Relaxed structures from a DFT study of Cr on Al's site in GaAl7N8 (Cm)

They can include metastable forms and reference structures, such as a clean host or a free molecule. Learned potentials proposed many of the starting structures, and made any amorphous part.

A periodic cell (Al27CrGa4N32, charge +3), relaxed in r2SCAN:
64
Lattice="-5.0094 -6.2314 -5.3961 5.0094 -6.2314 5.3961 -5.0098 -6.2314 5.3975" pbc="T T T"
Al -5.019 -7.855 -2.731
N -4.384 -9.351 -1.834
Al -2.513 -9.406 -1.758
N -4.273 -6.23 -1.803
Cr -2.504 -6.233 -1.799
N -1.997 -6.229 -0.124
N -6.976 -9.352 0.014
N -1.898 -9.353 0.006
Ga -5.026 -9.348 0.005
N -1.898 -3.107 0.006
Al -7.538 -10.924 0.841
N -4.411 -10.935 0.934
Al -2.504 -10.913 0.912
N 0.617 -10.875 0.921
Al -2.521 -7.858 0.932
N -4.387 -7.756 0.919
N 0.598 -7.819 0.92
Al -2.521 -4.602 0.933
N 0.598 -4.642 0.92
N 0.617 -1.584 0.92
Al -4.934 -14.015 2.71
N -1.883 -14.017 2.714
Al -4.935 -10.908 2.71
N -1.884 -10.905 2.713
Al -0.01 -10.837 2.665
Al -5.005 -7.784 2.708
N -1.901 -7.786 2.694
Al -0.001 -7.773 2.706
N -1.9 -4.674 2.694
Al 0 -4.687 2.706
N -6.955 -13.923 2.768
N -6.955 -11.002 2.769
N -4.426 -15.571 3.596
Al -2.51 -15.581 3.599
N -4.373 -12.462 3.561
Al -2.474 -12.461 3.601
N -4.427 -9.353 3.596
Al -2.51 -9.342 3.599
N 0.626 -9.341 3.562
Al 2.496 -9.286 3.639
N -4.389 -6.23 3.559
Al -2.498 -6.23 3.588
N 0.596 -6.23 3.6
Al 2.495 -6.23 3.588
Al -5.005 -15.578 5.395
Ga -4.921 -12.462 5.396
N -1.893 -12.461 5.397
Al -5.004 -9.344 5.395
N -1.967 -9.339 5.409
Ga -0.016 -9.344 5.401
N -1.895 -6.23 5.397
Al 0.012 -6.23 5.393
N 3.037 -6.23 5.393
Ga 4.984 -6.23 5.385
Al -0.014 -12.462 5.472
Al -2.528 -7.768 6.238
Al -2.504 -14.021 6.304
Al -2.503 -10.902 6.305
N 0.623 -10.936 6.315
N 0.6 -7.757 6.329
Al 2.506 -7.777 6.309
N -1.896 -14.028 8.09
N -1.895 -10.896 8.09
Al 0.004 -10.907 8.104

A periodic cell (Al27CrGa4N32, charge +1, atomic moments summing to 1.8 μB), relaxed in r2SCAN:
64
Lattice="-5.0094 -6.2314 -5.3961 5.0094 -6.2314 5.3961 -5.0098 -6.2314 5.3975" pbc="T T T"
Al -5.008 -7.814 -2.706
N -4.387 -9.351 -1.834
Al -2.502 -9.373 -1.78
N -4.393 -6.23 -1.8
Cr -2.491 -6.23 -1.801
N -6.911 -12.462 0.002
Al -5.001 -12.461 0.001
N -6.968 -9.347 0.005
Ga -5.018 -9.349 0.003
N -1.902 -9.35 0.007
Al -5.005 -6.231 0.032
N -1.962 -6.23 -0.008
N -1.902 -3.11 0.007
Al -7.526 -10.912 0.877
N -4.398 -10.935 0.926
Al -2.5 -10.908 0.908
N 0.611 -10.873 0.92
N -4.398 -7.762 0.926
Al -2.516 -7.82 0.919
N 0.61 -7.817 0.922
Al -2.516 -4.64 0.919
N 0.61 -4.643 0.922
N 0.611 -1.588 0.919
N -6.912 -14.01 2.709
Al -4.974 -14.02 2.703
N -1.892 -14.021 2.708
N -6.912 -10.913 2.709
Al -4.975 -10.903 2.703
N -1.892 -10.902 2.707
Al 0.001 -10.878 2.69
Al -5.008 -7.785 2.707
N -1.9 -7.789 2.699
Al 0 -7.784 2.702
N -1.899 -4.67 2.698
Al 0.001 -4.677 2.703
N -4.419 -15.575 3.598
Al -2.51 -15.578 3.596
N -4.387 -12.462 3.563
Al -2.485 -12.461 3.599
N -4.418 -9.347 3.597
Al -2.51 -9.344 3.596
N 0.622 -9.341 3.562
Al 2.507 -9.32 3.616
N -4.386 -6.23 3.561
Al -2.491 -6.229 3.593
N 0.592 -6.231 3.597
Al 2.494 -6.23 3.592
Al -5.004 -15.576 5.4
Ga -4.983 -12.461 5.402
N -1.896 -12.461 5.399
Al -5.004 -9.347 5.399
N -1.959 -9.344 5.401
Ga -0.008 -9.343 5.4
N 3.05 -6.23 5.394
Ga 4.999 -6.23 5.391
Al -2.501 -14.017 6.304
Al -2.501 -10.906 6.304
N 0.611 -10.931 6.322
Al -2.517 -7.78 6.274
N 0.611 -7.757 6.322
Al 2.509 -7.784 6.305
N -1.899 -14.019 8.098
N -1.898 -10.904 8.098
Al 0.002 -10.906 8.104

A periodic cell (Al27CrGa4N32, charge -1, atomic moments summing to 3.2 μB), relaxed in r2SCAN:
64
Lattice="-5.0094 -6.2314 -5.3961 5.0094 -6.2314 5.3961 -5.0098 -6.2314 5.3975" pbc="T T T"
Ga -5.008 -6.231 -5.394
Al -5.013 -7.789 -2.692
N -4.384 -9.346 -1.838
Al -2.482 -9.345 -1.805
N -4.546 -6.231 -1.788
Cr -2.52 -6.231 -1.786
Al -2.482 -3.116 -1.805
Al -5.006 -12.461 0.003
N -6.965 -9.326 -0.02
Ga -5.016 -9.342 -0.003
N -1.896 -9.349 0.007
Ga -0.011 -6.23 0.019
N -1.896 -3.111 0.006
N -1.924 -6.23 0.174
Al -7.506 -10.894 0.899
N -4.38 -10.935 0.905
Al -2.496 -10.901 0.897
N 0.612 -10.872 0.92
N -4.405 -7.761 0.935
Al -2.506 -7.799 0.922
N 0.622 -7.827 0.93
Al -2.506 -4.662 0.922
N 0.622 -4.634 0.93
N 0.612 -1.589 0.92
N -6.851 -14.159 2.609
N -6.851 -10.765 2.61
Al -5.005 -14.038 2.684
N -1.914 -14.024 2.692
Al -5.005 -10.885 2.684
N -1.914 -10.898 2.692
Al -0.004 -10.903 2.705
Al -5.013 -7.786 2.711
N -1.895 -7.806 2.724
Al 0 -7.794 2.704
N -1.895 -4.654 2.724
Al 0 -4.666 2.704
N -4.407 -15.584 3.604
Al -2.513 -15.57 3.593
N -4.408 -12.462 3.557
Al -2.49 -12.461 3.6
Al -2.513 -9.353 3.593
N -4.407 -9.339 3.604
N 0.626 -9.345 3.558
N -4.378 -6.23 3.563
Al -2.481 -6.23 3.592
N 0.587 -6.23 3.596
Al 2.492 -6.23 3.597
Al -5.001 -15.574 5.401
N -1.92 -12.461 5.413
Al -0.005 -12.461 5.409
N -1.955 -9.365 5.376
Al -5.001 -9.349 5.401
Ga -0.007 -9.349 5.393
N -1.9 -6.23 5.393
N 3.059 -6.23 5.394
Al -2.499 -14.018 6.314
Al -2.499 -10.904 6.314
N 0.604 -10.93 6.332
Al -2.496 -7.797 6.294
N 0.629 -7.757 6.301
Al 2.513 -7.791 6.293
N -1.899 -13.994 8.11
N -1.899 -10.929 8.11
Al -0.003 -10.905 8.108

A periodic cell (Al27CrGa4N32, charge -3, atomic moments summing to 3.2 μB), relaxed in r2SCAN:
64
Lattice="-5.0094 -6.2314 -5.3961 5.0094 -6.2314 5.3961 -5.0098 -6.2314 5.3975" pbc="T T T"
Al -4.961 -7.784 -2.695
N -4.373 -9.356 -1.844
Al -2.476 -9.308 -1.804
N -4.548 -6.23 -1.823
Al -2.476 -3.152 -1.805
Cr -2.278 -6.231 -1.549
Ga -10.011 -12.462 0.002
N -1.942 -12.462 0
Ga -5.061 -9.389 -0.019
N -1.903 -9.354 0.018
N -6.996 -9.331 -0.028
Al 0.008 -9.3 0.009
Al 0.008 -3.16 0.008
N -1.903 -3.107 0.017
Al -4.694 -6.23 0.064
N -2.692 -6.23 0.365
N -4.378 -10.952 0.879
Al -7.508 -10.895 0.894
Al -2.495 -10.91 0.907
N 0.619 -10.862 0.899
N 0.632 -7.789 0.911
N 0.631 -4.672 0.911
N 0.619 -1.599 0.899
N -4.511 -7.914 1.002
Al -2.61 -7.875 0.984
Al -2.61 -4.585 0.983
N -6.822 -14.156 2.577
N -6.822 -10.767 2.577
N -1.846 -14.069 2.667
Al -4.977 -13.985 2.693
Al -4.977 -10.938 2.693
N -1.845 -10.853 2.667
Al 0.048 -10.908 2.701
Al -5.062 -7.824 2.739
N -1.889 -7.821 2.74
Al 0.011 -7.787 2.671
Al 0.01 -4.673 2.671
N -1.889 -4.639 2.74
N -4.114 -12.461 3.371
N -4.397 -6.23 3.543
N -4.409 -15.562 3.618
Al -2.517 -15.553 3.593
Al -2.282 -12.461 3.592
N -4.409 -9.361 3.618
Al -2.517 -9.37 3.593
N 0.637 -9.336 3.552
Al -2.493 -6.23 3.561
N 0.573 -6.23 3.592
Al 2.472 -6.23 3.607
Ga -5.102 -12.462 5.157
N -1.8 -12.461 5.431
N -1.987 -9.36 5.368
Ga -0.052 -9.302 5.377
N -1.913 -6.23 5.373
Al -0.005 -6.23 5.389
Al -2.474 -13.981 6.296
Al -2.474 -10.942 6.296
Al -2.499 -7.797 6.29
Al 2.514 -7.782 6.303
N 0.632 -7.74 6.275
N 0.498 -10.778 6.398
N -1.935 -13.999 8.135
N -1.935 -10.923 8.135
Al -0.053 -10.868 8.135

A periodic cell (Al27CrGa4N32, charge -2, atomic moments summing to 3.7 μB), relaxed in r2SCAN:
64
Lattice="-5.0094 -6.2314 -5.3961 5.0094 -6.2314 5.3961 -5.0098 -6.2314 5.3975" pbc="T T T"
Ga -5.003 -6.231 -5.386
Al -5.023 -7.79 -2.69
Cr -2.637 -6.233 -1.859
N -4.387 -9.352 -1.839
Al -2.481 -9.32 -1.803
N -4.743 -6.229 -1.779
Al -2.48 -3.139 -1.803
N -1.946 -12.461 0.002
N -6.966 -9.337 -0.014
Ga -5.02 -9.345 0
N -1.894 -9.348 0.007
N -1.894 -3.112 0.007
N -1.883 -6.23 0.165
Al -7.505 -10.917 0.931
N -4.373 -10.938 0.899
Al -2.496 -10.895 0.896
N 0.607 -10.867 0.919
N -4.405 -7.762 0.942
Al -2.499 -7.777 0.896
N 0.626 -7.832 0.932
Al -2.499 -4.683 0.896
N 0.626 -4.628 0.932
N 0.607 -1.595 0.919
N -6.795 -14.194 2.599
N -6.797 -10.73 2.6
N -1.925 -14.053 2.68
Al -4.983 -14.021 2.696
Al -4.983 -10.902 2.697
N -1.926 -10.87 2.681
Al -0.015 -10.901 2.706
Al -5.015 -7.793 2.716
N -1.899 -7.801 2.716
Al -0.004 -7.792 2.698
N -1.899 -4.658 2.716
Al -0.005 -4.668 2.698
N -4.397 -15.59 3.612
Al -2.512 -15.58 3.596
N -4.334 -12.462 3.557
Al -2.413 -12.462 3.605
N -4.397 -9.334 3.611
Al -2.512 -9.342 3.595
N 0.622 -9.34 3.557
N -4.381 -6.23 3.564
Al -2.482 -6.23 3.587
N 0.589 -6.23 3.59
Al 2.494 -6.23 3.6
Al -5 -15.572 5.4
Ga -5.013 -12.461 5.389
Al -0.021 -12.461 5.42
Al -5 -9.352 5.4
N -1.957 -9.354 5.381
Ga -0.01 -9.347 5.396
N -1.892 -6.23 5.381
Al 0.007 -6.23 5.396
N -1.935 -12.461 5.452
Al -2.502 -14.028 6.324
Al -2.502 -10.894 6.324
N 0.605 -10.929 6.338
Al -2.496 -7.775 6.327
N 0.637 -7.754 6.294
Al 2.514 -7.797 6.292
N -1.901 -13.997 8.121
N -1.901 -10.926 8.121
Al -0.006 -10.898 8.112

A periodic cell (Al27CrGa4N32, atomic moments summing to 2.6 μB), relaxed in r2SCAN:
64
Lattice="-5.0094 -6.2314 -5.3961 5.0094 -6.2314 5.3961 -5.0098 -6.2314 5.3975" pbc="T T T"
Al -5.007 -7.792 -2.699
Al -2.491 -9.356 -1.8
N -4.383 -9.342 -1.838
N -4.442 -6.23 -1.79
Cr -2.459 -6.229 -1.777
Al -2.49 -3.103 -1.8
N -6.967 -9.335 -0.009
Ga -5.017 -9.344 -0.002
N -1.902 -9.341 0.004
Al -5.001 -6.23 0.017
Ga 0.001 -6.231 0.021
N -1.903 -3.119 0.004
N -1.955 -6.232 0.125
Al -7.519 -10.904 0.882
N -4.388 -10.935 0.913
Al -2.498 -10.902 0.899
N 0.608 -10.872 0.916
N -4.402 -7.763 0.933
Al -2.513 -7.811 0.943
N 0.617 -7.822 0.927
Al -2.513 -4.651 0.942
N 0.617 -4.639 0.927
N 0.608 -1.588 0.916
N -6.889 -14.068 2.644
N -6.889 -10.853 2.641
Al -4.997 -14.026 2.687
N -1.903 -14.018 2.697
Al -4.998 -10.897 2.687
N -1.903 -10.904 2.697
Al 0.002 -10.899 2.697
Al -5.01 -7.787 2.708
N -1.896 -7.805 2.726
Al 0.002 -7.792 2.705
N -1.896 -4.656 2.725
Al 0.002 -4.668 2.705
N -4.419 -15.575 3.597
Al -2.514 -15.567 3.596
N -4.407 -12.461 3.562
Al -2.494 -12.461 3.599
Al -2.515 -9.356 3.597
N -4.419 -9.348 3.598
N 0.627 -9.349 3.559
N -4.382 -6.23 3.559
Al -2.485 -6.23 3.596
N 0.589 -6.23 3.595
Al 2.492 -6.229 3.592
Al -5.005 -15.572 5.399
N -1.902 -12.462 5.402
Al -5.005 -9.351 5.4
N -1.958 -9.355 5.388
Ga -0.007 -9.348 5.395
N -1.901 -6.23 5.393
Al 0.006 -6.23 5.396
N 3.054 -6.23 5.39
Ga 5.003 -6.231 5.392
Al -2.499 -14.015 6.304
Al -2.499 -10.908 6.304
N 0.607 -10.929 6.329
Al -2.509 -7.786 6.28
N 0.621 -7.757 6.309
Al 2.512 -7.789 6.294
N -1.898 -14.008 8.1
N -1.898 -10.914 8.1
Al -0.001 -10.905 8.104

A periodic cell (Al27CrGa4N32, charge +2, atomic moments summing to 0.9 μB), relaxed in r2SCAN:
64
Lattice="-5.0094 -6.2314 -5.3961 5.0094 -6.2314 5.3961 -5.0098 -6.2314 5.3975" pbc="T T T"
Al -5.006 -7.836 -2.71
N -4.382 -9.355 -1.833
Al -2.505 -9.38 -1.772
N -4.326 -6.23 -1.794
Cr -2.496 -6.23 -1.79
N -2.004 -6.23 -0.06
Al -5 -12.461 0.001
N -6.971 -9.353 0.01
Ga -5.021 -9.352 0.004
N -1.901 -9.355 0.004
N -1.901 -3.105 0.004
Al -7.541 -10.92 0.857
N -4.405 -10.934 0.932
Al -2.501 -10.913 0.91
N 0.606 -10.877 0.922
N -4.394 -7.761 0.921
Al -2.521 -7.848 0.925
N 0.598 -7.814 0.918
Al -2.521 -4.612 0.925
N 0.598 -4.646 0.918
N 0.606 -1.584 0.922
Al -4.948 -14.016 2.712
N -1.882 -14.018 2.71
N -6.922 -13.946 2.724
N -6.922 -10.977 2.725
Al -4.948 -10.907 2.711
N -1.882 -10.905 2.71
Al 0.003 -10.855 2.686
Al -5.007 -7.785 2.708
N -1.9 -7.788 2.694
Al -0.001 -7.778 2.705
N -1.901 -4.672 2.694
Al -0.001 -4.682 2.705
N -4.419 -15.574 3.597
Al -2.508 -15.578 3.598
N -4.375 -12.461 3.568
Al -2.475 -12.461 3.6
N -4.419 -9.348 3.597
Al -2.508 -9.345 3.598
N 0.628 -9.337 3.563
Al 2.505 -9.311 3.624
N -4.39 -6.23 3.56
Al -2.497 -6.23 3.588
N 0.593 -6.23 3.598
Al 2.494 -6.23 3.588
Al -5.005 -15.58 5.397
Ga -4.95 -12.462 5.397
N -1.894 -12.461 5.4
Al -5.005 -9.343 5.396
N -1.962 -9.338 5.406
Ga -0.012 -9.34 5.4
N -1.901 -6.23 5.396
N 3.044 -6.23 5.391
Ga 4.989 -6.23 5.387
Al -0.006 -12.462 5.456
Al -2.505 -14.021 6.302
Al -2.505 -10.902 6.302
N 0.614 -10.93 6.318
Al -2.532 -7.772 6.253
N 0.604 -7.758 6.328
Al 2.508 -7.778 6.306
N -1.899 -14.029 8.092
N -1.899 -10.894 8.092
Al 0.002 -10.906 8.105

A periodic cell (Al27CrGa4N32, charge +3), relaxed in r2SCAN:
64
Lattice="-5.0094 -6.2314 -5.3961 5.0094 -6.2314 5.3961 -5.0098 -6.2314 5.3975" pbc="T T T"
Al -5.024 -7.796 -2.687
Al -2.485 -9.361 -1.798
N -4.396 -9.346 -1.827
Al -2.541 -6.3 -1.78
N -4.417 -6.237 -1.801
Al -4.924 -12.453 0.006
N -1.941 -12.459 0.009
N -1.883 -9.35 0.013
Ga -4.914 -9.349 0.003
N -1.957 -6.225 -0.013
Ga -0.006 -6.214 -0.003
N -1.905 -3.12 -0.007
N -6.954 -12.366 0.06
N -7.007 -9.451 0.067
Cr -7.506 -10.905 0.912
N -4.376 -10.931 0.921
Al -2.479 -10.9 0.913
N 0.764 -10.879 0.922
N -4.404 -7.764 0.919
Al -2.494 -7.785 0.91
N 0.612 -7.818 0.928
Al -2.513 -4.67 0.893
N 0.616 -4.644 0.925
N 0.607 -1.59 0.928
N -6.948 -10.903 2.59
N -6.905 -14.024 2.706
Al -5.006 -14.012 2.698
N -1.909 -14.034 2.718
Al -4.927 -10.903 2.693
N -1.88 -10.9 2.7
Al -5.007 -7.791 2.698
N -1.906 -7.783 2.714
Al -0.01 -7.785 2.71
N -1.895 -4.668 2.696
Al 0.005 -4.673 2.696
Al -0.006 -10.905 2.783
Al -2.539 -15.595 3.53
Al -2.512 -6.215 3.532
N -4.416 -15.579 3.597
N -4.399 -12.455 3.555
Al -2.493 -12.467 3.599
N -4.431 -9.351 3.591
Al -2.514 -9.34 3.594
N 0.627 -9.342 3.558
Al 2.494 -9.276 3.623
N -4.385 -6.226 3.56
N 0.581 -6.23 3.607
Al 2.495 -6.212 3.594
Ga -5.036 -6.315 5.348
Al -5.014 -15.513 5.361
N -1.905 -12.478 5.395
Al 0.001 -12.46 5.407
Al -5.008 -9.366 5.398
N -1.959 -9.33 5.39
Ga -0.008 -9.348 5.406
Al -2.528 -13.961 6.348
Al -2.505 -10.906 6.299
N 0.606 -10.934 6.318
Al -2.53 -7.838 6.347
N 0.604 -7.751 6.315
Al 2.506 -7.799 6.31
N -1.895 -14.006 8.103
N -1.906 -10.907 8.095
Al -0.014 -10.904 8.088

A periodic cell (Al27CrGa4N32, charge +1, atomic moments summing to 1.8 μB), relaxed in r2SCAN:
64
Lattice="-5.0094 -6.2314 -5.3961 5.0094 -6.2314 5.3961 -5.0098 -6.2314 5.3975" pbc="T T T"
Al -5.012 -7.794 -2.691
Al -2.484 -9.353 -1.797
N -4.385 -9.347 -1.833
Al -2.527 -6.259 -1.791
N -4.42 -6.235 -1.797
N -6.914 -12.458 0.007
N -1.951 -12.459 0.004
N -6.971 -9.352 0.005
Ga -4.982 -9.341 -0.002
N -1.893 -9.349 0.009
Al -5.005 -6.23 0.008
N -1.958 -6.229 -0.004
Ga -0.005 -6.224 -0.001
N -1.902 -3.117 0.001
Cr -7.488 -10.906 0.908
N -4.401 -10.933 0.923
Al -2.5 -10.9 0.909
N 0.642 -10.875 0.922
N -4.396 -7.76 0.923
Al -2.497 -7.791 0.908
N 0.61 -7.814 0.925
Al -2.506 -4.67 0.901
N 0.614 -4.642 0.923
N 0.609 -1.592 0.925
N -6.909 -14.02 2.705
Al -5.008 -14.014 2.701
N -1.901 -14.027 2.707
N -6.912 -10.907 2.698
Al -4.977 -10.905 2.706
N -1.892 -10.9 2.7
Al 0.004 -10.903 2.729
Al -5.008 -7.789 2.701
N -1.901 -7.79 2.706
Al -0.002 -7.788 2.705
N -1.899 -4.668 2.699
Al 0.004 -4.67 2.7
N -4.421 -15.577 3.594
Al -2.529 -15.582 3.564
N -4.385 -12.46 3.56
Al -2.486 -12.464 3.598
N -4.42 -9.348 3.596
Al -2.511 -9.344 3.594
N 0.622 -9.343 3.563
Al 2.507 -9.317 3.61
N -4.387 -6.23 3.557
Al -2.502 -6.226 3.568
N 0.59 -6.229 3.599
Al 2.498 -6.223 3.594
Al -5.001 -15.554 5.388
N -1.903 -12.467 5.4
Al -5.005 -9.353 5.4
N -1.958 -9.343 5.395
Ga -0.005 -9.347 5.402
Ga -5.016 -6.256 5.383
Al 0.039 -6.234 5.398
Al -2.518 -13.992 6.323
Al -2.504 -10.908 6.303
N 0.611 -10.935 6.319
Al -2.517 -7.81 6.321
N 0.614 -7.757 6.319
Al 2.511 -7.793 6.304
N -1.899 -14.011 8.102
N -1.901 -10.908 8.098
Al -0.005 -10.906 8.095

A periodic cell (Al27CrGa4N32, charge -1, atomic moments summing to 3.2 μB), relaxed in r2SCAN:
64
Lattice="-5.0094 -6.2314 -5.3961 5.0094 -6.2314 5.3961 -5.0098 -6.2314 5.3975" pbc="T T T"
Al -5.007 -7.786 -2.7
N -4.374 -9.346 -1.852
Al -2.485 -9.35 -1.807
N -4.424 -6.233 -1.791
Al -2.512 -6.242 -1.783
Al -2.486 -3.122 -1.791
N -6.938 -9.206 -0.104
Ga -0.002 -12.454 -0.001
Ga -5.025 -9.333 -0.017
N -1.92 -9.345 -0.007
Al -0.003 -9.339 -0.002
N -1.96 -6.251 0.026
Al -5.006 -6.231 0.01
Ga -0.01 -6.232 0.001
N -1.9 -3.101 0.025
Al 0.004 -3.11 0.005
Cr -7.51 -10.864 0.938
N -4.426 -10.935 0.927
Al -2.511 -10.899 0.906
N 0.495 -10.858 0.927
N -4.395 -7.757 0.927
Al -2.508 -7.804 0.91
N 0.61 -7.815 0.921
Al -2.496 -4.672 0.901
N 0.609 -4.641 0.922
N 0.617 -1.585 0.92
N -6.905 -14.023 2.706
Al -5.007 -14.014 2.699
N -1.89 -14.006 2.676
Al -5.002 -10.914 2.736
N -1.917 -10.901 2.711
Al -0.01 -10.899 2.709
Al -5.005 -7.792 2.703
N -1.897 -7.811 2.684
Al -0.001 -7.795 2.699
N -1.897 -4.67 2.693
Al 0 -4.672 2.702
N -6.855 -10.927 2.891
N -4.424 -15.575 3.586
Al -2.515 -15.565 3.566
N -4.366 -12.477 3.571
Al -2.478 -12.469 3.606
N -4.405 -9.339 3.607
Al -2.508 -9.344 3.603
N 0.621 -9.344 3.569
N -4.384 -6.233 3.554
Al -2.48 -6.241 3.596
N 0.607 -6.231 3.58
Al 2.502 -6.233 3.585
N -1.841 -6.371 5.317
N -1.898 -12.44 5.41
N -1.957 -9.368 5.405
Ga -0.008 -9.345 5.403
Al 0.003 -6.253 5.385
N 3.039 -6.227 5.385
Al -2.505 -14.012 6.299
Al -2.507 -10.908 6.307
N 0.619 -10.935 6.321
Al -2.493 -7.785 6.295
N 0.627 -7.765 6.324
Al 2.511 -7.782 6.297
N -1.894 -14.017 8.101
N -1.893 -10.911 8.097
Al 0.007 -10.908 8.099

A periodic cell (Al27CrGa4N32, charge -3, atomic moments summing to 3.2 μB), relaxed in r2SCAN:
64
Lattice="-5.0094 -6.2314 -5.3961 5.0094 -6.2314 5.3961 -5.0098 -6.2314 5.3975" pbc="T T T"
Al -5.023 -7.822 -2.667
N -4.417 -9.367 -1.769
Al -2.525 -9.357 -1.764
N -4.438 -6.26 -1.785
Al -2.477 -3.131 -1.835
Al -2.537 -6.283 -1.748
N -7.094 -9.039 -0.261
N -1.867 -9.341 -0.003
Al -5.027 -6.257 0.006
N -1.967 -6.271 0.049
Ga -0.026 -6.215 -0.026
N -1.908 -3.103 0.009
Al -0.003 -3.112 0
Ga -5.186 -9.444 0.234
N -4.164 -11.124 0.943
Al -2.353 -10.94 0.911
N 0.485 -10.874 0.92
Al -2.507 -7.83 0.919
N 0.578 -7.781 0.93
N -4.376 -7.74 0.92
Al -2.507 -4.683 0.879
N 0.593 -4.633 0.935
N 0.628 -1.605 0.942
Cr -7.313 -10.624 1.001
N -1.902 -13.974 2.617
Al -5.057 -10.852 2.595
N -6.927 -14.04 2.716
Al -5.027 -14.002 2.688
N -1.856 -10.896 2.749
Al 0.041 -10.912 2.701
Al -5.02 -7.836 2.67
N -1.896 -7.813 2.702
Al -0.007 -7.793 2.702
N -1.912 -4.669 2.671
Al -0.013 -4.658 2.731
N -6.881 -10.99 2.995
N -4.464 -15.583 3.532
Al -2.564 -15.535 3.469
N -4.375 -6.25 3.53
N -4.389 -12.457 3.552
Al -2.499 -12.459 3.594
Al -2.504 -9.354 3.608
N -4.39 -9.344 3.621
N 0.625 -9.34 3.569
Al -2.478 -6.233 3.609
N 0.598 -6.233 3.578
Al 2.495 -6.222 3.592
N -1.84 -6.341 5.334
N 3.123 -6.261 5.342
Al -4.94 -15.575 5.385
N -1.919 -12.407 5.414
N -1.962 -9.353 5.416
Ga -0.014 -9.358 5.394
Ga -4.948 -6.232 5.391
Al 0.017 -6.245 5.4
Al -2.54 -13.989 6.298
N 0.606 -10.951 6.308
Al -2.525 -10.889 6.311
Al -2.491 -7.761 6.302
N 0.617 -7.797 6.312
Al 2.505 -7.763 6.256
N -1.907 -13.978 8.104
N -1.916 -10.903 8.098
Al -0.015 -10.926 8.087

A periodic cell (Al27CrGa4N32, charge -2, atomic moments summing to 3.7 μB), relaxed in r2SCAN:
64
Lattice="-5.0094 -6.2314 -5.3961 5.0094 -6.2314 5.3961 -5.0098 -6.2314 5.3975" pbc="T T T"
Al -5.007 -7.786 -2.698
N -4.373 -9.35 -1.862
Al -7.513 -9.348 -1.792
Al -2.491 -9.34 -1.811
N -4.434 -6.233 -1.781
Al -2.513 -6.212 -1.83
Al -2.482 -3.126 -1.804
N -6.896 -9.207 -0.088
Ga -5.019 -9.356 -0.002
N -1.932 -9.318 -0.023
Al -0.017 -9.334 -0.005
Al -5.01 -6.237 0.017
N -1.969 -6.243 0.007
Ga -0.02 -6.231 -0.011
N -1.904 -3.097 0.024
Cr -7.617 -10.966 0.946
N -4.35 -10.935 0.924
Al -2.435 -10.897 0.911
N 0.304 -10.86 0.92
N -4.391 -7.754 0.934
Al -2.512 -7.793 0.899
N 0.61 -7.811 0.917
Al -2.497 -4.669 0.891
N 0.609 -4.643 0.914
N 0.607 -1.597 0.917
N -6.895 -14.024 2.707
Al -5.001 -14.014 2.701
N -1.89 -14.011 2.685
Al -4.983 -10.905 2.712
Al -0.018 -10.899 2.711
Al -5.004 -7.789 2.703
N -1.895 -7.807 2.672
Al -0.002 -7.793 2.696
N -1.894 -4.667 2.682
Al 0 -4.671 2.695
N -1.926 -10.9 2.75
N -6.798 -10.9 2.923
N -4.418 -15.574 3.589
N -4.361 -12.48 3.57
Al -2.479 -12.474 3.618
N -4.392 -9.324 3.607
Al -2.503 -9.332 3.614
N 0.618 -9.341 3.575
N -4.382 -6.233 3.55
Al -2.475 -6.232 3.601
N 0.615 -6.227 3.567
Al 2.502 -6.234 3.584
N -1.792 -6.411 5.278
N -1.902 -12.446 5.424
N -1.963 -9.358 5.422
Al -5.012 -9.346 5.393
Ga -0.016 -9.335 5.408
Al 0.026 -6.233 5.391
N 3.028 -6.249 5.375
Ga 5.003 -6.23 5.394
Al -2.499 -14.041 6.3
Al -2.507 -10.907 6.308
N 0.617 -10.933 6.321
N 0.632 -7.765 6.331
Al 2.511 -7.785 6.304
Al -2.499 -7.746 6.302
N -1.891 -14.012 8.103
N -1.89 -10.907 8.1
Al 0.011 -10.905 8.104

A periodic cell (Al27CrGa4N32, atomic moments summing to 2.6 μB), relaxed in r2SCAN:
64
Lattice="-5.0094 -6.2314 -5.3961 5.0094 -6.2314 5.3961 -5.0098 -6.2314 5.3975" pbc="T T T"
Al -5.011 -7.791 -2.697
Al -2.481 -9.352 -1.802
N -4.376 -9.347 -1.847
Al -2.521 -6.254 -1.77
N -4.424 -6.237 -1.794
Al -2.494 -3.11 -1.768
N -6.961 -9.275 -0.078
N -1.901 -9.352 0.002
Ga -5.007 -9.336 -0.017
Al -5.003 -6.231 0.009
N -1.957 -6.247 0.026
Ga -0.008 -6.232 0.004
N -1.899 -3.106 0.024
Al 0.007 -3.112 0.008
Cr -7.454 -10.884 0.927
N -4.425 -10.933 0.929
Al -2.512 -10.899 0.906
N 0.596 -10.869 0.924
N -4.398 -7.762 0.924
Al -2.503 -7.805 0.913
N 0.612 -7.82 0.922
Al -2.502 -4.673 0.903
N 0.613 -4.641 0.921
N 0.614 -1.582 0.922
N -6.91 -14.018 2.706
Al -5.011 -14.015 2.7
N -1.896 -14.011 2.684
Al -4.999 -10.915 2.731
N -1.901 -10.899 2.701
Al 0.003 -10.903 2.714
Al -5.009 -7.792 2.701
N -1.899 -7.801 2.701
Al -0.001 -7.794 2.7
N -1.897 -4.667 2.695
Al 0.002 -4.671 2.699
N -6.887 -10.933 2.829
N -4.425 -15.575 3.585
Al -2.524 -15.567 3.554
N -4.375 -12.473 3.569
Al -2.482 -12.464 3.597
N -4.416 -9.345 3.604
Al -2.512 -9.345 3.599
N 0.622 -9.345 3.566
N -4.389 -6.233 3.553
Al -2.494 -6.23 3.579
N 0.596 -6.232 3.589
Al 2.499 -6.233 3.585
Al -4.999 -15.574 5.39
N -1.899 -12.452 5.401
N -1.957 -9.348 5.399
Ga -0.006 -9.347 5.402
N -1.886 -6.278 5.363
Al 0.015 -6.239 5.389
N 3.046 -6.224 5.388
Al -2.51 -13.999 6.297
Al -2.505 -10.905 6.301
N 0.615 -10.935 6.319
Al -2.505 -7.787 6.308
N 0.614 -7.756 6.319
Al 2.506 -7.781 6.3
N -1.902 -14.027 8.096
N -1.899 -10.912 8.094
Al 0 -10.906 8.096
Ga -0.005 -12.461 10.786
